Relaxed structures: Im-3m Li(100) on Cmcm FeAl6(111)

8 cells of Li(100) on 2 of FeAl6(111), with [011] along [1-10]; the film is strained by +3.8% and −3.4% in the plane and −0.5% along its normal. The learned potential PET-MAD placed the film on the substrate, for up to three pairs of terminations. DFT then relaxed up to 6 Å on each side of the interface, with the rest of the substrate held and the rest of the film rigid, and the same atoms of each slab alone.

The interface (Al72Fe12Li56), relaxed in r2SCAN+rVV10:
140
Lattice="9.7531 0 0 0.6899 9.9193 0 0 0 35.84" pbc="T T F"
Al 1.333 6.612 6.603
Al 6.21 6.612 6.603
Al 4.812 9.162 6.602
Al 9.689 9.162 6.602
Al 4.716 2.34 6.8
Al 9.593 2.34 6.8
Al 2.386 3.994 6.883
Al 7.263 3.994 6.883
Al 2.27 1.241 6.953
Al 7.147 1.241 6.953
Fe 2.303 8.796 7.218
Fe 7.18 8.796 7.218
Al 3.679 6.941 7.717
Al 8.556 6.941 7.717
Al 4.841 4.702 8.008
Al 9.717 4.702 8.008
Al 0.548 0.469 8.78
Al 5.424 0.469 8.78
Fe 1.191 2.861 8.877
Fe 6.068 2.861 8.877
Al 3.642 9.232 9.07
Al 8.519 9.232 9.07
Al 1.275 7.646 9.175
Al 6.152 7.646 9.175
Al 3.6 2.459 9.385
Al 8.477 2.459 9.385
Al 2.405 5.072 9.369
Al 7.281 5.072 9.369
Al 4.05 6.861 10.693
Al 8.926 6.861 10.693
Al 0.371 4.29 10.765
Al 5.247 4.29 10.765
Al 4.105 0.157 11.142
Al 8.982 0.157 11.142
Al 1.618 1.732 11.051
Al 6.495 1.732 11.051
Fe 1.548 6.49 11.336
Fe 6.425 6.49 11.336
Al 2.364 8.899 11.46
Al 7.24 8.899 11.46
Al 2.856 4.615 12
Al 7.733 4.615 12
Al 4.09 2.433 12.412
Al 8.966 2.433 12.412
Al 5.298 8.063 12.965
Al 10.175 8.063 12.965
Fe 0.527 0.55 13.108
Fe 5.404 0.55 13.108
Al 2.879 6.878 13.288
Al 7.755 6.878 13.288
Al 0.468 5.314 13.363
Al 5.345 5.314 13.363
Al 1.69 2.727 13.642
Al 6.566 2.727 13.642
Al 2.907 0.179 13.717
Al 7.784 0.179 13.717
Al 4.505 1.974 15.041
Al 9.382 1.974 15.042
Al 3.291 4.503 14.981
Al 8.168 4.503 14.981
Al 1.554 9.329 15.309
Al 6.43 9.329 15.31
Al 4.041 7.809 15.351
Al 8.918 7.809 15.351
Fe 0.825 4.157 15.516
Fe 5.701 4.157 15.515
Al 1.637 6.551 15.694
Al 6.514 6.551 15.694
Al 2.053 2.29 16.362
Al 6.93 2.29 16.361
Al 3.392 0.145 16.766
Al 8.268 0.145 16.765
Al 4.492 5.742 17.097
Al 9.369 5.742 17.097
Fe 5.401 8.123 17.218
Fe 10.278 8.124 17.218
Al 4.576 2.958 17.573
Al 9.453 2.959 17.575
Al 2.016 4.673 17.731
Al 6.892 4.673 17.73
Al 0.922 0.327 17.957
Al 5.799 0.327 17.957
Al 2.937 7.728 17.95
Al 7.814 7.729 17.951
Li 2.245 2.276 19.139
Li 7.123 2.277 19.136
Li 0.954 6.823 19.419
Li 5.835 6.817 19.419
Li 4.301 9.497 19.387
Li 9.176 9.503 19.387
Li 3.946 4.739 19.558
Li 8.818 4.744 19.558
Li 4.592 2.01 20.444
Li 9.462 2.015 20.458
Li 1.907 9.274 20.624
Li 6.785 9.272 20.622
Li 1.564 4.504 20.842
Li 6.444 4.5 20.85
Li 3.754 7.092 21.051
Li 8.632 7.093 21.052
Li 1.813 1.861 22.345
Li 6.681 1.858 22.349
Li 4.059 4.36 22.516
Li 8.939 4.365 22.519
Li 4.477 9.494 22.49
Li 9.352 9.493 22.492
Li 1.549 6.898 22.556
Li 6.426 6.899 22.556
Li 3.936 1.917 24.25
Li 8.812 1.917 24.25
Li 1.67 4.396 24.25
Li 6.546 4.396 24.25
Li 4.281 6.876 24.25
Li 9.157 6.876 24.25
Li 2.015 9.356 24.25
Li 6.891 9.356 24.25
Li 1.495 1.918 25.926
Li 6.371 1.918 25.926
Li 4.105 4.398 25.926
Li 8.982 4.398 25.926
Li 1.839 6.878 25.926
Li 6.716 6.878 25.926
Li 4.45 9.358 25.926
Li 9.327 9.358 25.926
Li 3.933 1.924 27.588
Li 8.809 1.924 27.588
Li 1.667 4.404 27.588
Li 6.543 4.404 27.588
Li 4.277 6.884 27.588
Li 9.154 6.884 27.588
Li 2.012 9.364 27.588
Li 6.888 9.364 27.588
Li 1.491 1.927 29.427
Li 6.368 1.927 29.427
Li 4.102 4.407 29.427
Li 8.978 4.407 29.427
Li 1.836 6.887 29.427
Li 6.713 6.887 29.427
Li 4.447 9.367 29.427
Li 9.323 9.367 29.427

The strained slab of Im-3m Li(100) alone (Li56), relaxed in r2SCAN+rVV10:
56
Lattice="9.7531 0 0 0.6899 9.9193 0 0 0 24" pbc="T T F"
Li 1.473 1.936 6.657
Li 6.349 1.936 6.657
Li 4.083 4.416 6.657
Li 8.96 4.416 6.657
Li 1.818 6.896 6.657
Li 6.694 6.896 6.657
Li 4.428 9.375 6.657
Li 9.305 9.375 6.657
Li 3.912 1.934 8.505
Li 8.788 1.934 8.505
Li 1.646 4.414 8.505
Li 6.522 4.414 8.505
Li 4.257 6.894 8.505
Li 9.133 6.894 8.505
Li 1.991 9.374 8.505
Li 6.867 9.374 8.505
Li 1.475 1.932 10.244
Li 6.351 1.932 10.244
Li 4.085 4.412 10.244
Li 8.962 4.412 10.244
Li 1.82 6.892 10.244
Li 6.696 6.892 10.244
Li 4.43 9.372 10.244
Li 9.307 9.372 10.244
Li 3.914 1.93 12.001
Li 8.79 1.93 12.001
Li 1.648 4.41 12.001
Li 6.525 4.41 12.001
Li 4.259 6.89 12.001
Li 9.136 6.89 12.001
Li 1.993 9.37 12.001
Li 6.87 9.37 12.001
Li 1.473 1.932 13.677
Li 6.349 1.932 13.677
Li 4.084 4.412 13.677
Li 8.96 4.412 13.677
Li 1.818 6.892 13.677
Li 6.694 6.892 13.677
Li 4.429 9.372 13.677
Li 9.305 9.372 13.677
Li 3.911 1.938 15.339
Li 8.787 1.938 15.339
Li 1.645 4.418 15.339
Li 6.521 4.418 15.339
Li 4.256 6.898 15.339
Li 9.132 6.898 15.339
Li 1.99 9.378 15.339
Li 6.866 9.378 15.339
Li 1.47 1.941 17.178
Li 6.346 1.941 17.178
Li 4.08 4.421 17.178
Li 8.957 4.421 17.178
Li 1.814 6.901 17.178
Li 6.691 6.901 17.178
Li 4.425 9.381 17.178
Li 9.302 9.381 17.178
